Relaxed structures: Al0.5625Ga0.4375N/In0.1875Ga0.8125N on GaN(0001)

Each layer is strained to the substrate's lattice, and an alloy is one quasirandom cell.

A superlattice of the two layers (Al14Ga28In6N48), relaxed in r2SCAN:
96
Lattice="6.364 0 0 -3.182 5.5114 0 0 0 31.1536" pbc="T T T"
N -0.001 3.645 0.617
N 1.594 0.94 0.674
N 4.771 0.942 0.684
N 3.185 3.635 0.784
Al 0.004 1.837 1.243
Al 3.179 1.82 1.284
Ga -1.575 4.592 1.31
Ga 1.576 4.588 1.305
N 0.036 1.86 3.146
N 3.146 1.846 3.168
N 1.584 4.548 3.239
N -1.584 4.588 3.253
Al 1.591 0.921 3.771
Ga 4.774 0.925 3.78
Al -0.002 3.664 3.798
Al 3.183 3.66 3.784
N 1.625 0.9 5.649
N 4.74 0.902 5.715
N -0.003 3.704 5.675
N 3.183 3.666 5.679
Ga 0.01 1.831 6.281
Al 3.172 1.835 6.266
Al -1.593 4.596 6.252
Al 1.593 4.585 6.254
N 3.142 1.812 8.148
N -1.593 4.64 8.143
N 1.591 4.595 8.134
N 0.036 1.812 8.213
Al 1.598 0.916 8.792
Ga 4.763 0.919 8.794
Ga -0.005 3.681 8.774
Ga 3.184 3.671 8.764
N 1.596 0.957 10.687
N 4.77 0.959 10.749
N -0.003 3.638 10.709
N 3.186 3.633 10.702
Al 0.01 1.839 11.301
Al 3.174 1.841 11.314
Ga -1.592 4.594 11.312
Ga 1.594 4.585 11.311
N 0.041 1.87 13.192
N 3.145 1.872 13.208
N 1.594 4.547 13.244
N -1.592 4.589 13.254
Al 1.588 0.915 13.784
Ga 4.78 0.919 13.784
Al 0 3.683 13.814
Al 3.184 3.689 13.831
N 1.58 0.826 15.632
N 4.785 0.828 15.69
N -0.001 3.766 15.699
N 3.183 3.78 15.73
Ga -1.576 4.614 16.399
Ga 1.575 4.605 16.407
In 0.011 1.844 16.524
In 3.173 1.829 16.485
N -1.495 4.662 18.38
N 1.495 4.657 18.385
N 3.18 1.736 18.596
N 0.002 1.839 18.658
Ga 1.6 0.895 19.22
Ga 4.764 0.894 19.213
Ga -0.001 3.715 19.155
In 3.184 3.721 19.187
N -0.001 3.688 21.13
N 1.593 0.901 21.179
N 4.77 0.901 21.174
N 3.182 3.675 21.302
Ga -0.001 1.844 21.783
Ga 3.182 1.822 21.837
Ga -1.576 4.587 21.846
Ga 1.575 4.588 21.844
N -0.001 1.849 23.749
N 3.182 1.839 23.793
N -1.583 4.581 23.78
N 1.583 4.582 23.778
Ga 1.583 0.908 24.385
Ga 4.781 0.907 24.385
Ga 0 3.678 24.428
Ga 3.181 3.687 24.423
N 1.576 0.817 26.294
N 4.787 0.817 26.294
N 0 3.762 26.374
N 3.182 3.779 26.394
In 3.182 1.818 27.112
Ga -1.577 4.608 27.053
Ga 1.577 4.609 27.056
In 0 1.829 27.164
N -1.493 4.662 29.031
N 1.494 4.662 29.035
N 3.183 1.731 29.227
N 0 1.834 29.297
Ga -0.001 3.709 29.796
In 3.183 3.715 29.822
Ga 1.601 0.897 29.862
Ga 4.763 0.898 29.866

A superlattice of the two layers (Al15Ga29In4N48), relaxed in r2SCAN:
96
Lattice="6.364 0 0 -3.182 5.5114 0 0 0 31.1536" pbc="T T T"
N 0.036 1.859 0.635
N 3.146 1.848 0.656
N 1.583 4.549 0.671
N -1.584 4.59 0.687
Al 1.591 0.915 1.242
Ga 4.774 0.919 1.248
Al 3.183 3.668 1.245
Al -0.002 3.67 1.256
N 1.624 0.898 3.13
N -0.002 3.708 3.147
N 4.74 0.9 3.194
N 3.183 3.67 3.153
Al 3.173 1.836 3.749
Al -1.593 4.595 3.741
Al 1.592 4.585 3.744
Ga 0.008 1.834 3.766
N 3.142 1.815 5.643
N -1.593 4.637 5.642
N 1.59 4.593 5.633
N 0.035 1.815 5.71
Al 1.597 0.916 6.293
Ga 4.763 0.918 6.298
Ga -0.005 3.681 6.288
Ga 3.184 3.671 6.275
N 1.596 0.955 8.199
N -0.003 3.639 8.237
N 3.186 3.634 8.226
N 4.77 0.957 8.264
Al 0.01 1.834 8.825
Al 3.174 1.837 8.835
Ga -1.594 4.598 8.848
Ga 1.595 4.588 8.848
N 0.041 1.857 10.724
N 3.143 1.862 10.732
N -1.594 4.593 10.81
N 1.596 4.55 10.796
Al 1.591 0.926 11.349
Ga 4.776 0.929 11.346
Al 0 3.666 11.354
Al 3.184 3.667 11.379
N 1.62 0.907 13.237
N 0 3.702 13.24
N 4.747 0.908 13.289
N 3.183 3.67 13.289
Al -1.574 4.603 13.839
Al 1.576 4.596 13.847
Ga 0.007 1.84 13.887
Al 3.177 1.823 13.856
N 3.179 1.731 15.733
N -1.498 4.648 15.72
N 1.499 4.645 15.726
N 0.002 1.837 15.852
Ga 1.607 0.909 16.462
Ga 4.756 0.91 16.457
Ga -0.001 3.693 16.454
In 3.184 3.676 16.484
N 1.597 0.915 18.443
N 4.766 0.916 18.441
N -0.001 3.681 18.43
N 3.182 3.674 18.6
Ga -0.001 1.841 19.08
Ga 3.182 1.823 19.14
Ga -1.575 4.598 19.129
Ga 1.574 4.598 19.127
N 0 1.847 21.056
N 3.182 1.839 21.102
N -1.583 4.59 21.078
N 1.583 4.59 21.076
Ga 1.583 0.911 21.705
Ga 4.781 0.911 21.705
Ga 0 3.681 21.732
Ga 3.182 3.692 21.726
N 1.577 0.823 23.624
N 4.788 0.822 23.624
N 0.001 3.763 23.69
N 3.182 3.779 23.709
Ga -1.578 4.609 24.379
Ga 1.578 4.609 24.381
In 0 1.836 24.505
In 3.183 1.824 24.454
N -1.497 4.657 26.371
N 1.497 4.657 26.376
N 3.183 1.735 26.581
N 0 1.837 26.651
Ga 1.601 0.892 27.21
Ga 4.764 0.893 27.216
Ga -0.001 3.713 27.152
In 3.183 3.717 27.194
N -0.001 3.687 29.145
N 1.593 0.896 29.18
N 4.772 0.899 29.191
N 3.184 3.676 29.32
Ga 0.004 1.84 29.806
Ga 3.179 1.817 29.851
Ga -1.574 4.59 29.878
Ga 1.575 4.587 29.872
